Relaxed crystal structures

TiMnCo2Sb2 (I-42d), relaxed in PBE:
{"group": "I-42d", "cell": {"a": 5.87, "c": 11.758}, "sites": [["Ti", "4a", 0, 0, 0], ["Mn", "4b", 0, 0, 0.5], ["Co", "8d", 0.2443, 0.25, 0.125], ["Sb", "8c", 0, 0, 0.2518]]}

TaMnCo2Sb2 (I-42d), relaxed in PBE:
{"group": "I-42d", "cell": {"a": 5.925, "c": 11.859}, "sites": [["Ta", "4a", 0, 0, 0], ["Mn", "4b", 0, 0, 0.5], ["Co", "8d", 0.234, 0.25, 0.125], ["Sb", "8c", 0, 0, 0.2562]]}

Ta2CrCo3Sb3 (Imm2), relaxed in PBE:
{"group": "Imm2", "cell": {"a": 4.192, "b": 12.651, "c": 5.947}, "sites": [["Cr", "2a", 0, 0, 0], ["Ta", "4d", 0, 0.3312, -0.0041], ["Sb", "2a", 0, 0, 0.5069], ["Sb", "4d", 0, 0.3429, 0.496], ["Co", "2b", 0, 0.5, 0.7759], ["Co", "4d", 0, 0.175, 0.7349]]}

TaMnCo2As2 (I-42d), relaxed in PBE:
{"group": "I-42d", "cell": {"a": 5.651, "c": 11.357}, "sites": [["Ta", "4a", 0, 0, 0], ["Mn", "4b", 0, 0, 0.5], ["Co", "8d", 0.2415, 0.25, 0.125], ["As", "8c", 0, 0, 0.2536]]}

TaMnCo2As2 (Pmn21), relaxed in PBE:
{"group": "Pmn2_1", "cell": {"a": 3.758, "b": 6.157, "c": 7.042}, "sites": [["Ta", "2a", 0, 0.77, 0.671], ["Mn", "2a", 0, 0.2786, 0.8178], ["Co", "2a", 0, 0.8963, 0.0528], ["Co", "2a", 0, 0.3907, 0.4328], ["As", "2a", 0, 0.525, 0.1157], ["As", "2a", 0, 0.0087, 0.3694]]}

TaCrCo2As2 (I-42d), relaxed in PBE:
{"group": "I-42d", "cell": {"a": 5.655, "c": 11.322}, "sites": [["Ta", "4a", 0, 0, 0], ["Cr", "4b", 0, 0, 0.5], ["Co", "8d", 0.2397, 0.25, 0.125], ["As", "8c", 0, 0, 0.2539]]}

TaMnCo2As2 (P-4m2), relaxed in PBE:
{"group": "P-4m2", "cell": {"a": 4.018, "c": 5.629}, "sites": [["Ta", "1a", 0, 0, 0], ["Mn", "1c", 0.5, 0.5, 0.5], ["Co", "2g", 0, 0.5, 0.2392], ["As", "1b", 0.5, 0.5, 0], ["As", "1d", 0, 0, 0.5]]}
